Relaxed crystal structures

BaCoS2 (Cmcm), relaxed in r2SCAN+rVV10:
{"group": "Cmcm", "cell": {"a": 4.01, "b": 13.733, "c": 6.781}, "sites": [["Ba", "4c", 0, 0.3694, 0.25], ["Co", "4c", 0, 0.1072, 0.25], ["S", "4a", 0, 0, 0], ["S", "4c", 0, 0.6915, 0.25]]}

KCoS2 (I-4m2), relaxed in r2SCAN+rVV10:
{"group": "I-4m2", "cell": {"a": 3.685, "c": 12.512}, "sites": [["K", "2a", 0, 0, 0], ["Co", "2c", 0, 0.5, 0.25], ["S", "4e", 0, 0, 0.345]]}

CoMnS2 (R3m), relaxed in r2SCAN+rVV10:
{"group": "R3m", "cell": {"a": 3.768, "c": 18.721}, "sites": [["Mn", "3a", 0, 0, 0], ["Co", "3a", 0, 0, 0.4971], ["S", "3a", 0, 0, 0.1263], ["S", "3a", 0, 0, 0.6183]]}

CoS (F-43m), relaxed in r2SCAN+rVV10:
{"group": "F-43m", "cell": {"a": 5.183}, "sites": [["Co", "4a", 0, 0, 0], ["S", "4c", 0.25, 0.25, 0.25]]}

CoS (F-43m), relaxed in r2SCAN+rVV10:
{"group": "F-43m", "cell": {"a": 5.309}, "sites": [["Co", "4a", 0, 0, 0], ["S", "4c", 0.25, 0.25, 0.25]]}

CoMnS2 (P3m1), relaxed in r2SCAN+rVV10:
{"group": "P3m1", "cell": {"a": 3.762, "c": 6.31}, "sites": [["Mn", "1b", "1/3", "2/3", 0], ["S", "1b", "1/3", "2/3", 0.3761], ["Co", "1c", "2/3", "1/3", 0.4914], ["S", "1c", "2/3", "1/3", 0.852]]}

SrCoS2 (Cmcm), relaxed in r2SCAN+rVV10:
{"group": "Cmcm", "cell": {"a": 3.903, "b": 13.149, "c": 6.668}, "sites": [["Sr", "4c", 0, 0.3758, 0.25], ["Co", "4c", 0, 0.1146, 0.25], ["S", "4a", 0, 0, 0], ["S", "4c", 0, 0.7044, 0.25]]}

KMnS2 (C2/c), relaxed in r2SCAN+rVV10:
{"group": "C2/c", "cell": {"a": 7.918, "b": 10.03, "c": 5.845, "beta": 117.83}, "sites": [["K", "4e", 0, 0.3543, 0.25], ["Mn", "4e", 0, 0.9862, 0.25], ["S", "8f", 0.2065, 0.092, 0.1446]]}

CoMnS2 (P-4m2), relaxed in r2SCAN+rVV10:
{"group": "P-4m2", "cell": {"a": 3.806, "c": 5.335}, "sites": [["Mn", "1a", 0, 0, 0], ["Co", "1c", 0.5, 0.5, 0.5], ["S", "2g", 0, 0.5, 0.263]]}
